Relaxed structures from a DFT study of EtSH adsorbed on bare Mo(110)

They can include metastable forms and reference structures, such as a clean host or a free molecule. Learned potentials proposed many of the starting structures, and made any amorphous part.

A slab (C2H6Mo64S), relaxed in r2SCAN+rVV10 with the first 32 atoms held:
73
Lattice="10.8912 0 0 -3.6304 10.2683 0 0 0 28" pbc="T T F"
Mo 0.908 1.284 5
Mo 3.63 1.284 5
Mo 6.353 1.284 5
Mo 9.076 1.284 5
Mo 0 3.851 5
Mo 2.723 3.851 5
Mo 5.446 3.851 5
Mo 8.168 3.851 5
Mo -0.908 6.418 5
Mo 1.815 6.418 5
Mo 4.538 6.418 5
Mo 7.261 6.418 5
Mo -1.815 8.985 5
Mo 0.908 8.985 5
Mo 3.63 8.985 5
Mo 6.353 8.985 5
Mo 0 0 7.223
Mo 2.723 0 7.223
Mo 5.446 0 7.223
Mo 8.168 0 7.223
Mo -0.908 2.567 7.223
Mo 1.815 2.567 7.223
Mo 4.538 2.567 7.223
Mo 7.261 2.567 7.223
Mo -1.815 5.134 7.223
Mo 0.908 5.134 7.223
Mo 3.63 5.134 7.223
Mo 6.353 5.134 7.223
Mo -2.723 7.701 7.223
Mo 0 7.701 7.223
Mo 2.723 7.701 7.223
Mo 5.446 7.701 7.223
Mo 3.632 1.282 9.45
Mo 2.725 3.832 9.444
Mo -0.912 6.422 9.445
Mo 7.265 6.414 9.445
Mo 3.63 9.003 9.442
Mo 0.906 1.282 9.459
Mo 6.352 1.284 9.45
Mo 9.078 1.285 9.459
Mo 8.171 3.849 9.451
Mo -0.002 3.853 9.457
Mo 5.44 3.853 9.454
Mo 1.825 6.413 9.464
Mo 4.529 6.422 9.465
Mo -1.818 8.986 9.451
Mo 0.913 8.984 9.452
Mo 6.355 8.981 9.459
Mo -0.003 0.005 11.593
Mo 8.163 0.005 11.585
Mo -0.905 2.563 11.592
Mo 1.822 2.558 11.585
Mo 4.539 2.57 11.592
Mo 7.261 2.569 11.588
Mo 0.883 5.125 11.556
Mo 6.381 5.132 11.59
Mo 9.067 5.139 11.593
Mo -2.713 7.697 11.596
Mo -0.027 7.707 11.586
Mo 5.473 7.71 11.556
Mo -0.907 10.265 11.589
Mo 1.815 10.263 11.592
Mo 3.683 5.104 11.659
Mo 2.67 7.727 11.654
S 3.138 6.405 13.638
H 1.089 5.487 14.363
H 4.112 6.757 14.525
C 1.874 6.012 14.918
H 0.895 7.93 14.866
H 2.348 5.306 15.602
C 1.356 7.26 15.596
H 2.158 7.802 16.1
H 0.605 6.992 16.341

A slab (C2H6Mo64S), relaxed in r2SCAN+rVV10 with the first 32 atoms held:
73
Lattice="10.8912 0 0 -3.6304 10.2683 0 0 0 28" pbc="T T F"
Mo 0.908 1.284 5
Mo 3.63 1.284 5
Mo 6.353 1.284 5
Mo 9.076 1.284 5
Mo 0 3.851 5
Mo 2.723 3.851 5
Mo 5.446 3.851 5
Mo 8.168 3.851 5
Mo -0.908 6.418 5
Mo 1.815 6.418 5
Mo 4.538 6.418 5
Mo 7.261 6.418 5
Mo -1.815 8.985 5
Mo 0.908 8.985 5
Mo 3.63 8.985 5
Mo 6.353 8.985 5
Mo 0 0 7.223
Mo 2.723 0 7.223
Mo 5.446 0 7.223
Mo 8.168 0 7.223
Mo -0.908 2.567 7.223
Mo 1.815 2.567 7.223
Mo 4.538 2.567 7.223
Mo 7.261 2.567 7.223
Mo -1.815 5.134 7.223
Mo 0.908 5.134 7.223
Mo 3.63 5.134 7.223
Mo 6.353 5.134 7.223
Mo -2.723 7.701 7.223
Mo 0 7.701 7.223
Mo 2.723 7.701 7.223
Mo 5.446 7.701 7.223
Mo 3.635 1.281 9.445
Mo -0.017 3.846 9.444
Mo 4.556 6.422 9.443
Mo 7.263 6.417 9.45
Mo 0.902 8.988 9.444
Mo 0.912 1.283 9.459
Mo 6.355 1.282 9.452
Mo 9.076 1.281 9.459
Mo 2.716 3.857 9.464
Mo 5.442 3.855 9.453
Mo 8.167 3.851 9.45
Mo -0.904 6.413 9.454
Mo 1.822 6.409 9.464
Mo -1.817 8.987 9.451
Mo 3.627 8.986 9.456
Mo 6.354 8.986 9.459
Mo 5.438 0.007 11.592
Mo 10.885 0 11.593
Mo 1.815 2.538 11.556
Mo 4.55 2.541 11.589
Mo 7.259 2.566 11.588
Mo 9.977 2.569 11.586
Mo -1.81 5.135 11.592
Mo 6.351 5.132 11.592
Mo -2.721 7.701 11.59
Mo -0.013 7.724 11.587
Mo 2.723 7.727 11.553
Mo 5.456 7.697 11.584
Mo -0.901 10.261 11.595
Mo 4.543 10.267 11.592
Mo 3.675 5.094 11.655
Mo 0.866 5.176 11.659
S 2.282 5.172 13.641
H 2.213 7.415 14.361
H 2.338 4.133 14.522
C 2.372 6.489 14.924
H 4.521 6.611 14.943
H 1.512 6.338 15.581
C 3.699 6.468 15.648
H 3.855 5.523 16.172
H 3.731 7.273 16.383

A slab (C2H6Mo64S), relaxed in r2SCAN+rVV10 with the first 32 atoms held:
73
Lattice="10.8912 0 0 -3.6304 10.2683 0 0 0 28" pbc="T T F"
Mo 0.908 1.284 5
Mo 3.63 1.284 5
Mo 6.353 1.284 5
Mo 9.076 1.284 5
Mo 0 3.851 5
Mo 2.723 3.851 5
Mo 5.446 3.851 5
Mo 8.168 3.851 5
Mo -0.908 6.418 5
Mo 1.815 6.418 5
Mo 4.538 6.418 5
Mo 7.261 6.418 5
Mo -1.815 8.985 5
Mo 0.908 8.985 5
Mo 3.63 8.985 5
Mo 6.353 8.985 5
Mo 0 0 7.223
Mo 2.723 0 7.223
Mo 5.446 0 7.223
Mo 8.168 0 7.223
Mo -0.908 2.567 7.223
Mo 1.815 2.567 7.223
Mo 4.538 2.567 7.223
Mo 7.261 2.567 7.223
Mo -1.815 5.134 7.223
Mo 0.908 5.134 7.223
Mo 3.63 5.134 7.223
Mo 6.353 5.134 7.223
Mo -2.723 7.701 7.223
Mo 0 7.701 7.223
Mo 2.723 7.701 7.223
Mo 5.446 7.701 7.223
Mo 3.635 1.281 9.443
Mo 6.352 1.286 9.445
Mo -0.003 3.866 9.446
Mo 5.443 3.852 9.45
Mo -0.908 6.418 9.45
Mo 7.263 6.416 9.448
Mo 0.909 8.984 9.45
Mo 6.352 8.969 9.444
Mo 0.899 1.287 9.464
Mo 9.085 1.274 9.473
Mo 2.725 3.847 9.459
Mo 8.174 3.849 9.454
Mo 1.818 6.421 9.46
Mo 4.538 6.415 9.458
Mo -1.822 8.986 9.453
Mo 3.628 8.987 9.457
Mo 5.429 0.006 11.581
Mo 1.848 2.581 11.551
Mo 4.549 2.563 11.596
Mo 7.238 2.582 11.581
Mo -1.814 5.131 11.595
Mo 0.901 5.141 11.588
Mo 3.629 5.138 11.592
Mo 6.354 5.132 11.591
Mo -2.721 7.705 11.592
Mo 0 7.703 11.589
Mo 2.722 7.691 11.586
Mo 5.456 7.687 11.574
Mo -0.872 10.261 11.588
Mo 4.517 10.265 11.586
Mo 9.93 2.598 11.663
Mo -3.57 10.246 11.654
S -0.295 1.345 13.635
H 7.706 0.593 14.023
H 5.071 9.408 14.346
H 0.77 1.753 14.377
C 8.367 0.097 14.755
C 9.53 0.979 15.12
H 9.217 1.951 15.502
H 4.116 10.161 15.63
H 10.201 0.499 15.834

A slab (C2H6Mo64S), relaxed in r2SCAN+rVV10 with the first 32 atoms held:
73
Lattice="10.8912 0 0 -3.6304 10.2683 0 0 0 28" pbc="T T F"
Mo 0.908 1.284 5
Mo 3.63 1.284 5
Mo 6.353 1.284 5
Mo 9.076 1.284 5
Mo 0 3.851 5
Mo 2.723 3.851 5
Mo 5.446 3.851 5
Mo 8.168 3.851 5
Mo -0.908 6.418 5
Mo 1.815 6.418 5
Mo 4.538 6.418 5
Mo 7.261 6.418 5
Mo -1.815 8.985 5
Mo 0.908 8.985 5
Mo 3.63 8.985 5
Mo 6.353 8.985 5
Mo 0 0 7.223
Mo 2.723 0 7.223
Mo 5.446 0 7.223
Mo 8.168 0 7.223
Mo -0.908 2.567 7.223
Mo 1.815 2.567 7.223
Mo 4.538 2.567 7.223
Mo 7.261 2.567 7.223
Mo -1.815 5.134 7.223
Mo 0.908 5.134 7.223
Mo 3.63 5.134 7.223
Mo 6.353 5.134 7.223
Mo -2.723 7.701 7.223
Mo 0 7.701 7.223
Mo 2.723 7.701 7.223
Mo 5.446 7.701 7.223
Mo 3.63 1.268 9.444
Mo 9.077 1.283 9.45
Mo 8.173 3.848 9.443
Mo -0.001 3.853 9.445
Mo -0.91 6.419 9.45
Mo 4.535 6.433 9.445
Mo 0.91 8.983 9.448
Mo 3.63 8.985 9.45
Mo 0.905 1.286 9.456
Mo 6.347 1.285 9.453
Mo 2.732 3.842 9.473
Mo 5.437 3.854 9.464
Mo 1.82 6.416 9.453
Mo 7.263 6.414 9.459
Mo -1.815 8.982 9.457
Mo 6.356 8.988 9.46
Mo 5.447 0.004 11.592
Mo 8.168 0.002 11.589
Mo 1.794 2.564 11.585
Mo 7.296 2.561 11.589
Mo 9.967 2.573 11.582
Mo -1.804 5.131 11.597
Mo 0.884 5.149 11.582
Mo 6.386 5.149 11.551
Mo -2.724 7.705 11.592
Mo 0.001 7.699 11.591
Mo 2.724 7.698 11.595
Mo 5.439 7.707 11.587
Mo -0.897 10.254 11.574
Mo 7.26 10.258 11.585
Mo 4.598 2.545 11.655
Mo 3.576 5.164 11.661
S 4.228 3.909 13.637
H 1.372 3.021 13.981
H 2.427 1.639 14.417
H 5.287 4.317 14.386
C 2.035 2.6 14.759
C 3.14 3.558 15.109
H 2.767 4.529 15.436
H 1.392 2.42 15.624
H 3.814 3.148 15.863

A slab (C2H6Mo64S), relaxed in r2SCAN+rVV10 with the first 32 atoms held:
73
Lattice="10.8912 0 0 -3.6304 10.2683 0 0 0 28" pbc="T T F"
Mo 0.908 1.284 5
Mo 3.63 1.284 5
Mo 6.353 1.284 5
Mo 9.076 1.284 5
Mo 0 3.851 5
Mo 2.723 3.851 5
Mo 5.446 3.851 5
Mo 8.168 3.851 5
Mo -0.908 6.418 5
Mo 1.815 6.418 5
Mo 4.538 6.418 5
Mo 7.261 6.418 5
Mo -1.815 8.985 5
Mo 0.908 8.985 5
Mo 3.63 8.985 5
Mo 6.353 8.985 5
Mo 0 0 7.223
Mo 2.723 0 7.223
Mo 5.446 0 7.223
Mo 8.168 0 7.223
Mo -0.908 2.567 7.223
Mo 1.815 2.567 7.223
Mo 4.538 2.567 7.223
Mo 7.261 2.567 7.223
Mo -1.815 5.134 7.223
Mo 0.908 5.134 7.223
Mo 3.63 5.134 7.223
Mo 6.353 5.134 7.223
Mo -2.723 7.701 7.223
Mo 0 7.701 7.223
Mo 2.723 7.701 7.223
Mo 5.446 7.701 7.223
Mo 6.355 1.28 9.441
Mo 2.708 3.821 9.419
Mo -0.908 6.421 9.444
Mo 6.379 9.005 9.42
Mo 0.903 1.283 9.456
Mo 3.636 1.279 9.454
Mo 9.074 1.286 9.458
Mo -0.007 3.853 9.454
Mo 5.44 3.851 9.467
Mo 8.161 3.854 9.453
Mo 1.822 6.412 9.467
Mo 4.53 6.426 9.451
Mo 7.256 6.421 9.462
Mo -1.811 8.984 9.453
Mo 0.917 8.98 9.451
Mo 3.639 8.983 9.466
Mo 0.007 0.006 11.574
Mo 5.457 0 11.596
Mo 8.17 0.01 11.576
Mo -0.894 2.572 11.589
Mo 1.8 2.579 11.594
Mo 4.566 2.55 11.598
Mo 7.25 2.57 11.596
Mo 3.611 5.104 11.649
Mo 6.415 5.091 11.62
Mo 9.063 5.145 11.595
Mo 0.874 5.152 11.575
Mo -0.005 7.698 11.598
Mo 5.48 7.701 11.601
Mo 8.162 7.7 11.594
Mo -0.892 10.263 11.581
Mo 2.651 7.746 11.674
H 3.275 3.463 12.709
S 4.13 6.73 13.334
H 5.314 4.739 15.159
H 6.345 6.178 15.201
C 4.229 6.605 15.171
H 3.271 6.184 15.481
H 4.308 7.634 15.525
C 5.41 5.748 15.567
H 5.468 5.675 16.655

A slab (C2H6Mo64S), relaxed in r2SCAN+rVV10 with the first 32 atoms held:
73
Lattice="10.8912 0 0 -3.6304 10.2683 0 0 0 28" pbc="T T F"
Mo 0.908 1.284 5
Mo 3.63 1.284 5
Mo 6.353 1.284 5
Mo 9.076 1.284 5
Mo 0 3.851 5
Mo 2.723 3.851 5
Mo 5.446 3.851 5
Mo 8.168 3.851 5
Mo -0.908 6.418 5
Mo 1.815 6.418 5
Mo 4.538 6.418 5
Mo 7.261 6.418 5
Mo -1.815 8.985 5
Mo 0.908 8.985 5
Mo 3.63 8.985 5
Mo 6.353 8.985 5
Mo 0 0 7.223
Mo 2.723 0 7.223
Mo 5.446 0 7.223
Mo 8.168 0 7.223
Mo -0.908 2.567 7.223
Mo 1.815 2.567 7.223
Mo 4.538 2.567 7.223
Mo 7.261 2.567 7.223
Mo -1.815 5.134 7.223
Mo 0.908 5.134 7.223
Mo 3.63 5.134 7.223
Mo 6.353 5.134 7.223
Mo -2.723 7.701 7.223
Mo 0 7.701 7.223
Mo 2.723 7.701 7.223
Mo 5.446 7.701 7.223
Mo 3.62 1.255 9.419
Mo -0.005 3.853 9.445
Mo 5.441 3.853 9.449
Mo 7.286 6.439 9.416
Mo 3.627 8.989 9.444
Mo 0.902 1.285 9.457
Mo 6.347 1.286 9.464
Mo 9.067 1.29 9.46
Mo 2.731 3.841 9.463
Mo 8.164 3.855 9.463
Mo -0.905 6.416 9.453
Mo 1.823 6.412 9.459
Mo 4.55 6.413 9.463
Mo -1.815 8.986 9.456
Mo 0.91 8.983 9.453
Mo 6.35 8.989 9.458
Mo 2.717 -0.001 11.584
Mo 8.148 0.001 11.591
Mo 4.53 2.523 11.604
Mo 7.308 2.534 11.629
Mo -0.914 2.586 11.591
Mo 1.812 2.56 11.574
Mo -1.809 5.141 11.594
Mo 0.909 5.134 11.614
Mo 6.392 5.156 11.601
Mo -2.725 7.705 11.583
Mo -0.024 7.718 11.582
Mo 2.722 7.703 11.613
Mo 5.452 7.704 11.575
Mo -3.628 10.266 11.588
Mo 1.812 10.258 11.594
Mo 3.61 5.151 11.679
H 2.331 6.057 12.766
S 5.097 4.108 13.343
H 4.243 6.434 14.983
C 4.901 4.387 15.162
H 5.992 6.251 15.17
H 3.921 3.973 15.402
C 5.023 5.858 15.486
H 5.677 3.781 15.631
H 4.923 6.006 16.563

A slab (C2H6Mo64S), relaxed in r2SCAN+rVV10 with the first 32 atoms held:
73
Lattice="10.8912 0 0 -3.6304 10.2683 0 0 0 28" pbc="T T F"
Mo 0.908 1.284 5
Mo 3.63 1.284 5
Mo 6.353 1.284 5
Mo 9.076 1.284 5
Mo 0 3.851 5
Mo 2.723 3.851 5
Mo 5.446 3.851 5
Mo 8.168 3.851 5
Mo -0.908 6.418 5
Mo 1.815 6.418 5
Mo 4.538 6.418 5
Mo 7.261 6.418 5
Mo -1.815 8.985 5
Mo 0.908 8.985 5
Mo 3.63 8.985 5
Mo 6.353 8.985 5
Mo 0 0 7.223
Mo 2.723 0 7.223
Mo 5.446 0 7.223
Mo 8.168 0 7.223
Mo -0.908 2.567 7.223
Mo 1.815 2.567 7.223
Mo 4.538 2.567 7.223
Mo 7.261 2.567 7.223
Mo -1.815 5.134 7.223
Mo 0.908 5.134 7.223
Mo 3.63 5.134 7.223
Mo 6.353 5.134 7.223
Mo -2.723 7.701 7.223
Mo 0 7.701 7.223
Mo 2.723 7.701 7.223
Mo 5.446 7.701 7.223
Mo 6.356 1.284 9.444
Mo 2.701 3.831 9.424
Mo 8.165 3.855 9.447
Mo -0.911 6.418 9.44
Mo 6.36 9.011 9.428
Mo 0.908 1.278 9.457
Mo 3.635 1.278 9.456
Mo 9.075 1.286 9.453
Mo -0.004 3.854 9.455
Mo 5.436 3.853 9.464
Mo 1.817 6.412 9.465
Mo 4.548 6.413 9.455
Mo 7.257 6.426 9.463
Mo -1.812 8.984 9.458
Mo 0.912 8.98 9.451
Mo 3.636 8.982 9.461
Mo 0.005 0.011 11.578
Mo 2.724 0.015 11.59
Mo 4.569 2.541 11.575
Mo 1.83 2.557 11.598
Mo 7.26 2.563 11.594
Mo 9.973 2.58 11.581
Mo -1.819 5.143 11.593
Mo 6.415 5.085 11.65
Mo 0.888 5.153 11.597
Mo -2.71 7.705 11.575
Mo 0.004 7.693 11.596
Mo 2.658 7.747 11.608
Mo 5.431 7.727 11.616
Mo 1.829 10.261 11.596
Mo 4.541 10.259 11.593
Mo 3.615 5.115 11.659
H 2.174 4.236 12.71
S 5.011 6.099 13.361
H 6.023 3.813 14.983
H 4.261 3.855 15.125
C 5.2 5.799 15.175
H 6.141 6.282 15.442
C 5.187 4.317 15.472
H 4.372 6.333 15.643
H 5.267 4.158 16.55

A slab (C2H6Mo64S), relaxed in rev-vdW-DF2 with the first 32 atoms held:
73
Lattice="10.9054 0 0 -3.6351 10.2817 0 0 0 28.0364" pbc="T T F"
Mo 0.909 1.286 5.007
Mo 3.635 1.286 5.007
Mo 6.361 1.286 5.007
Mo 9.088 1.286 5.007
Mo 0 3.856 5.007
Mo 2.727 3.856 5.007
Mo 5.453 3.856 5.007
Mo 8.179 3.856 5.007
Mo -0.909 6.426 5.007
Mo 1.817 6.426 5.007
Mo 4.544 6.426 5.007
Mo 7.27 6.426 5.007
Mo -1.817 8.997 5.007
Mo 0.909 8.997 5.007
Mo 3.635 8.997 5.007
Mo 6.361 8.997 5.007
Mo 0 0 7.232
Mo 2.727 0 7.232
Mo 5.453 0 7.232
Mo 8.179 0 7.232
Mo -0.909 2.57 7.232
Mo 1.817 2.57 7.232
Mo 4.544 2.57 7.232
Mo 7.27 2.57 7.232
Mo -1.817 5.141 7.232
Mo 0.909 5.141 7.232
Mo 3.635 5.141 7.232
Mo 6.361 5.141 7.232
Mo -2.727 7.711 7.232
Mo 0 7.711 7.232
Mo 2.727 7.711 7.232
Mo 5.453 7.711 7.232
Mo 0.908 1.285 9.469
Mo 3.636 1.283 9.461
Mo 6.361 1.286 9.461
Mo 9.089 1.285 9.469
Mo 2.729 3.837 9.455
Mo -0.003 3.857 9.465
Mo 5.446 3.858 9.465
Mo 8.181 3.854 9.462
Mo -0.913 6.429 9.456
Mo 1.829 6.421 9.475
Mo 4.534 6.43 9.476
Mo 7.274 6.423 9.457
Mo -1.821 8.998 9.462
Mo 0.915 8.995 9.463
Mo 3.635 9.014 9.453
Mo 6.364 8.993 9.468
Mo -0.002 0.005 11.606
Mo 8.176 0.005 11.599
Mo -0.907 2.566 11.605
Mo 1.822 2.561 11.598
Mo 4.544 2.571 11.607
Mo 7.27 2.572 11.601
Mo 0.884 5.128 11.566
Mo 6.39 5.139 11.603
Mo 9.079 5.145 11.607
Mo -2.717 7.708 11.61
Mo -0.027 7.715 11.599
Mo 5.479 7.724 11.568
Mo -0.907 10.278 11.602
Mo 1.818 10.277 11.607
Mo 3.691 5.107 11.67
Mo 2.671 7.741 11.666
S 3.138 6.413 13.654
H 1.077 5.48 14.378
H 4.12 6.766 14.553
C 1.864 6.011 14.942
H 0.878 7.939 14.887
H 2.345 5.3 15.63
C 1.338 7.26 15.621
H 2.14 7.806 16.14
H 0.574 6.987 16.365

A slab (C2H6Mo64S), relaxed in vdW-DF2 with the first 32 atoms held:
73
Lattice="11.1831 0 0 -3.7277 10.5435 0 0 0 28.7504" pbc="T T F"
Mo 0.932 1.318 5.134
Mo 3.727 1.318 5.134
Mo 6.523 1.318 5.134
Mo 9.319 1.318 5.134
Mo 0 3.954 5.134
Mo 2.796 3.954 5.134
Mo 5.592 3.954 5.134
Mo 8.387 3.954 5.134
Mo -0.932 6.59 5.134
Mo 1.864 6.59 5.134
Mo 4.66 6.59 5.134
Mo 7.456 6.59 5.134
Mo -1.864 9.226 5.134
Mo 0.932 9.226 5.134
Mo 3.727 9.226 5.134
Mo 6.523 9.226 5.134
Mo 0 0 7.417
Mo 2.796 0 7.417
Mo 5.592 0 7.417
Mo 8.387 0 7.417
Mo -0.932 2.636 7.417
Mo 1.864 2.636 7.417
Mo 4.66 2.636 7.417
Mo 7.456 2.636 7.417
Mo -1.864 5.272 7.417
Mo 0.932 5.272 7.417
Mo 3.727 5.272 7.417
Mo 6.523 5.272 7.417
Mo -2.796 7.907 7.417
Mo 0 7.907 7.417
Mo 2.796 7.907 7.417
Mo 5.592 7.907 7.417
Mo 0.931 1.319 9.713
Mo 3.729 1.316 9.706
Mo 6.522 1.319 9.706
Mo 9.321 1.317 9.713
Mo 2.8 3.937 9.702
Mo -0.004 3.955 9.708
Mo 5.582 3.959 9.71
Mo 8.389 3.952 9.705
Mo -0.938 6.594 9.698
Mo 1.879 6.585 9.725
Mo 4.646 6.593 9.726
Mo 7.461 6.585 9.699
Mo -1.866 9.227 9.706
Mo 0.941 9.222 9.708
Mo 3.725 9.242 9.701
Mo 6.527 9.223 9.711
Mo 0 0.009 11.904
Mo 8.388 0.005 11.896
Mo 1.865 2.627 11.896
Mo 4.654 2.645 11.905
Mo 7.453 2.638 11.898
Mo 10.252 2.627 11.902
Mo 0.897 5.249 11.854
Mo 6.555 5.268 11.898
Mo 9.31 5.276 11.904
Mo -2.785 7.904 11.906
Mo -0.026 7.912 11.896
Mo 5.63 7.932 11.856
Mo -0.928 10.54 11.898
Mo 1.87 10.533 11.905
Mo 3.792 5.233 11.979
Mo 2.73 7.944 11.978
S 3.261 6.594 14.063
H 1.209 5.682 14.921
H 4.268 6.963 14.915
C 2.017 6.202 15.439
H 1.042 8.143 15.451
H 2.527 5.501 16.101
C 1.534 7.464 16.152
H 2.36 7.997 16.628
H 0.813 7.192 16.928

A slab (C2H6Mo64S), relaxed in rev-vdW-DF2 with the first 32 atoms held:
73
Lattice="10.9054 0 0 -3.6351 10.2817 0 0 0 28.0364" pbc="T T F"
Mo 0.909 1.286 5.007
Mo 3.635 1.286 5.007
Mo 6.361 1.286 5.007
Mo 9.088 1.286 5.007
Mo 0 3.856 5.007
Mo 2.727 3.856 5.007
Mo 5.453 3.856 5.007
Mo 8.179 3.856 5.007
Mo -0.909 6.426 5.007
Mo 1.817 6.426 5.007
Mo 4.544 6.426 5.007
Mo 7.27 6.426 5.007
Mo -1.817 8.997 5.007
Mo 0.909 8.997 5.007
Mo 3.635 8.997 5.007
Mo 6.361 8.997 5.007
Mo 0 0 7.232
Mo 2.727 0 7.232
Mo 5.453 0 7.232
Mo 8.179 0 7.232
Mo -0.909 2.57 7.232
Mo 1.817 2.57 7.232
Mo 4.544 2.57 7.232
Mo 7.27 2.57 7.232
Mo -1.817 5.141 7.232
Mo 0.909 5.141 7.232
Mo 3.635 5.141 7.232
Mo 6.361 5.141 7.232
Mo -2.727 7.711 7.232
Mo 0 7.711 7.232
Mo 2.727 7.711 7.232
Mo 5.453 7.711 7.232
Mo 3.628 1.258 9.431
Mo 7.295 6.443 9.429
Mo 0.904 1.287 9.468
Mo 6.355 1.288 9.473
Mo 9.081 1.29 9.468
Mo 2.736 3.846 9.474
Mo -0.005 3.858 9.454
Mo 5.447 3.859 9.463
Mo 8.174 3.861 9.473
Mo -0.908 6.424 9.463
Mo 1.824 6.421 9.466
Mo 4.557 6.42 9.474
Mo -1.818 8.997 9.468
Mo 0.911 8.996 9.463
Mo 3.631 9 9.454
Mo 6.358 8.999 9.468
Mo 2.721 -0.001 11.6
Mo 4.544 2.528 11.623
Mo 7.327 2.53 11.626
Mo -0.91 2.585 11.605
Mo 1.812 2.56 11.585
Mo -1.814 5.148 11.608
Mo 0.901 5.143 11.625
Mo 6.401 5.154 11.622
Mo -2.729 7.714 11.599
Mo -0.023 7.727 11.594
Mo 2.721 7.72 11.624
Mo 5.461 7.718 11.586
Mo -3.634 10.28 11.602
Mo 1.812 10.274 11.608
Mo 4.529 10.278 11.605
Mo 3.604 5.165 11.681
H 2.331 6.067 12.786
S 5.053 4.144 13.369
H 4.252 6.532 14.988
C 4.789 4.44 15.191
H 5.99 6.247 15.26
H 3.769 4.078 15.386
C 4.978 5.906 15.526
H 5.513 3.786 15.697
H 4.836 6.06 16.607

A slab (C2H6Mo64S), relaxed in vdW-DF2 with the first 32 atoms held:
73
Lattice="11.1831 0 0 -3.7277 10.5435 0 0 0 28.7504" pbc="T T F"
Mo 0.932 1.318 5.134
Mo 3.727 1.318 5.134
Mo 6.523 1.318 5.134
Mo 9.319 1.318 5.134
Mo 0 3.954 5.134
Mo 2.796 3.954 5.134
Mo 5.592 3.954 5.134
Mo 8.387 3.954 5.134
Mo -0.932 6.59 5.134
Mo 1.864 6.59 5.134
Mo 4.66 6.59 5.134
Mo 7.456 6.59 5.134
Mo -1.864 9.226 5.134
Mo 0.932 9.226 5.134
Mo 3.727 9.226 5.134
Mo 6.523 9.226 5.134
Mo 0 0 7.417
Mo 2.796 0 7.417
Mo 5.592 0 7.417
Mo 8.387 0 7.417
Mo -0.932 2.636 7.417
Mo 1.864 2.636 7.417
Mo 4.66 2.636 7.417
Mo 7.456 2.636 7.417
Mo -1.864 5.272 7.417
Mo 0.932 5.272 7.417
Mo 3.727 5.272 7.417
Mo 6.523 5.272 7.417
Mo -2.796 7.907 7.417
Mo 0 7.907 7.417
Mo 2.796 7.907 7.417
Mo 5.592 7.907 7.417
Mo 0.929 1.319 9.712
Mo 3.724 1.293 9.678
Mo 6.515 1.32 9.716
Mo 9.316 1.32 9.707
Mo 2.808 3.944 9.721
Mo -0.006 3.957 9.699
Mo 5.584 3.959 9.718
Mo 8.382 3.961 9.716
Mo -0.932 6.588 9.707
Mo 1.87 6.585 9.709
Mo 4.673 6.582 9.721
Mo 7.478 6.601 9.678
Mo -1.865 9.226 9.71
Mo 0.933 9.226 9.707
Mo 3.722 9.23 9.698
Mo 6.521 9.228 9.713
Mo 1.858 2.62 11.877
Mo 4.661 2.592 11.937
Mo 7.527 2.585 11.904
Mo -0.931 2.651 11.902
Mo -1.867 5.281 11.904
Mo 0.921 5.274 11.923
Mo 6.564 5.284 11.938
Mo -2.796 7.912 11.899
Mo -0.03 7.928 11.888
Mo 2.789 7.917 11.921
Mo 5.604 7.918 11.876
Mo -3.726 10.542 11.9
Mo -0.938 10.542 11.899
Mo 1.854 10.542 11.903
Mo 4.645 10.537 11.902
Mo 3.685 5.302 11.973
H 2.397 6.216 13.082
S 5.13 4.278 13.756
H 4.086 6.658 15.386
C 4.718 4.588 15.596
H 3.715 4.182 15.721
H 5.81 6.463 15.747
C 4.812 6.07 15.951
H 5.435 3.977 16.144
H 4.604 6.201 17.017
